Relaxed point defects in Na2Y2B2TeO10 (P21/c)

Each is one defect in a periodic cell, named by the atoms that it adds and removes. Nearby atoms may have rearranged, and its site needn't be the most stable one. Unless it was free, the lattice is the bulk crystal's, which may come from another functional.

Si in place of one B atom (B11Na12O60SiTe6Y12, charge +1), loosely relaxed in r2SCAN:
102
Lattice="0 -9.9693 0 -7.9332 0 6.5315 -10.9331 0 -6.5509" pbc="T T T"
O -9.366 -9.434 -5.551
O -11.307 -1.453 -5.389
O -11.41 -6.447 -4.431
Na -8.87 -6.181 -4.378
O -13.307 -4.367 -4.333
O -10.539 -3.757 -4.109
Si -9.298 -9.364 -3.924
O -8.255 -8.272 -3.453
Y -6.048 -8.27 -3.398
Y -12.621 -8.239 -3.439
Te -11.757 -4.977 -3.271
O -8.858 -0.955 -3.323
O -10.72 -9.316 -3.219
O -13.172 -0.613 -3.243
O -6.565 -0.585 -3.239
Y -11.222 -1.652 -3.129
O -15.185 -1.807 -2.797
B -7.684 -0.767 -2.538
O -12.992 -6.114 -2.382
O -6.64 -6.143 -2.372
B -14.18 -1.017 -2.4
O -10.193 -5.554 -2.215
O -3.888 -5.558 -2.199
Na -8.285 -4.055 -2.166
Na -14.643 -3.943 -2.183
O -12.139 -3.502 -2.105
O -5.813 -3.488 -2.129
O -12.292 -8.469 -1.158
O -7.826 -0.675 -1.175
Na -16.028 -8.853 -1.144
O -5.915 -8.525 -1.143
O -14.173 -0.572 -1.051
Na -3.406 -8.878 -1.034
Na -9.75 -8.855 -0.93
B -10.245 -5.971 -0.855
O -17.721 -1.19 -0.939
O -11.382 -1.153 -0.933
O -5.027 -1.173 -0.875
B -16.538 -5.986 -0.85
B -3.944 -5.982 -0.843
O -15.524 -6.739 -0.378
O -9.216 -6.71 -0.405
O -2.924 -6.732 -0.388
Y -7.039 -6.67 -0.16
Y -13.342 -6.633 -0.151
Y -0.748 -6.638 -0.156
O -17.583 -5.583 -0.061
O -11.302 -5.59 -0.076
O -5.005 -5.608 -0.064
Te -12.583 -9.961 -0.009
O -7.559 -4.404 0.035
Te -6.272 -0.043 -0.004
O -13.875 -4.369 0.069
O -1.269 -4.376 0.08
Y -18.112 -3.318 0.144
Y -5.526 -3.348 0.145
Y -11.821 -3.33 0.152
O -9.626 -3.252 0.329
O -3.354 -3.251 0.383
O -15.947 -3.23 0.426
O -7.547 -8.873 0.822
B -8.613 -4.004 0.812
O -13.78 -8.816 0.919
O -1.221 -8.807 0.881
B -14.925 -3.99 0.861
B -2.329 -3.984 0.852
Na -15.339 -1.119 0.947
O -10.994 -9.397 1.025
Na -2.905 -1.094 1.019
O -4.735 -9.411 1.074
O -12.901 -1.484 1.138
O -6.669 -1.523 1.12
Na -9.141 -1.139 1.115
O -6.77 -6.49 2.102
O -13.014 -6.445 2.103
Na -10.514 -6.025 2.163
Na -4.285 -6.027 2.176
O -14.964 -4.41 2.219
O -8.667 -4.396 2.175
B -11 -8.959 2.379
B -4.816 -8.972 2.421
O -5.887 -3.859 2.367
O -12.162 -3.825 2.365
O -10.003 -8.156 2.772
O -3.842 -8.166 2.875
Y -7.865 -8.31 3.094
O -11.996 -9.38 3.22
O -5.855 -9.402 3.197
Te -13.375 -4.971 3.262
Te -7.114 -5 3.259
O -8.41 -0.588 3.313
Y -12.553 -1.693 3.418
Y -6.392 -1.692 3.402
O -10.406 -1.838 3.644
O -8.34 -6.143 4.144
B -9.444 -1.019 4.094
O -5.559 -5.595 4.337
Na -9.942 -3.95 4.373
O -7.462 -3.52 4.412
O -7.597 -8.489 5.366
O -9.539 -0.577 5.444
Te -7.976 -0.007 6.488

Si in place of one B atom (B11Na12O60SiTe6Y12, charge -1), loosely relaxed in r2SCAN:
102
Lattice="0 -9.9693 0 -7.9332 0 6.5315 -10.9331 0 -6.5509" pbc="T T T"
O -9.461 -9.475 -5.586
O -11.376 -1.507 -5.438
O -10.703 -7.31 -4.613
O -13.539 -4.22 -4.377
Na -8.813 -5.815 -4.291
Si -9.688 -8.531 -4.243
O -10.319 -3.62 -4.146
O -8.276 -8.02 -3.735
Y -12.545 -8.359 -3.401
Y -6.15 -8.267 -3.41
Te -11.714 -4.965 -3.392
O -10.5 -9.415 -3.159
O -13.067 -0.632 -3.197
O -6.724 -0.541 -3.19
Y -10.977 -1.682 -3.142
O -15.157 -1.739 -2.896
O -8.783 -1.696 -2.887
O -12.997 -6.26 -2.429
O -6.652 -6.101 -2.373
B -14.129 -1.01 -2.424
B -7.789 -0.936 -2.423
Na -14.564 -3.897 -2.266
O -3.88 -5.569 -2.196
O -10.085 -5.501 -2.165
Na -8.36 -3.83 -2.185
O -12.095 -3.539 -2.172
O -5.78 -3.487 -2.129
Na -16.06 -8.924 -1.089
O -12.26 -8.538 -1.145
O -5.912 -8.464 -1.137
O -14.186 -0.601 -1.065
O -7.858 -0.53 -1.064
Na -9.767 -8.891 -0.96
Na -3.382 -8.882 -0.998
B -16.518 -5.968 -0.874
B -10.198 -5.968 -0.859
O -11.396 -1.213 -0.88
O -5.071 -1.142 -0.903
B -3.921 -5.968 -0.83
O -15.529 -6.766 -0.435
O -9.208 -6.749 -0.35
O -2.888 -6.704 -0.369
Y -13.333 -6.668 -0.226
Y -7.027 -6.633 -0.156
Y -0.691 -6.655 -0.109
O -11.289 -5.618 -0.085
O -17.558 -5.544 -0.087
Te -0.134 -0.061 -0.074
Te -6.287 -9.961 -0.004
O -4.978 -5.589 -0.044
O -13.859 -4.395 0.008
O -7.552 -4.377 0.041
Te -12.613 -0.045 -0.001
Y -11.822 -3.362 0.101
Y -5.518 -3.32 0.135
O -3.315 -3.228 0.138
O -1.251 -4.43 0.191
Y -18.101 -3.304 0.18
O -15.897 -3.198 0.349
O -9.636 -3.266 0.355
O -1.439 -8.967 0.812
B -14.885 -3.957 0.803
B -8.616 -4.01 0.821
B -2.398 -3.96 0.832
O -13.796 -8.838 0.906
O -7.494 -8.792 0.882
O -11.024 -9.442 1.056
O -4.736 -9.407 1.083
O -6.64 -1.49 1.122
Na -9.179 -1.143 1.069
Na -2.889 -1.141 1.14
O -12.968 -1.523 1.151
Na -15.494 -1.088 1.184
O -13.038 -6.451 2.089
O -6.763 -6.465 2.114
Na -4.225 -6.062 2.243
Na -10.547 -6.031 2.151
O -8.679 -4.435 2.174
O -14.914 -4.341 2.175
B -11.05 -8.975 2.396
B -4.807 -8.99 2.437
O -12.146 -3.837 2.356
O -5.919 -3.817 2.361
O -10.046 -8.176 2.797
O -3.795 -8.241 2.898
Y -7.885 -8.291 3.09
O -12.066 -9.37 3.224
O -5.867 -9.373 3.216
Te -13.368 -4.972 3.248
O -8.421 -0.594 3.242
Te -7.12 -4.984 3.265
Y -12.646 -1.661 3.399
Y -6.399 -1.68 3.386
O -10.459 -1.802 3.488
B -9.477 -1.034 3.99
O -8.309 -6.155 4.18
O -5.538 -5.541 4.321
O -7.499 -3.508 4.406
Na -9.996 -3.858 4.48
O -7.716 -8.515 5.351
O -9.575 -0.667 5.351
O -6.82 -1.194 5.578
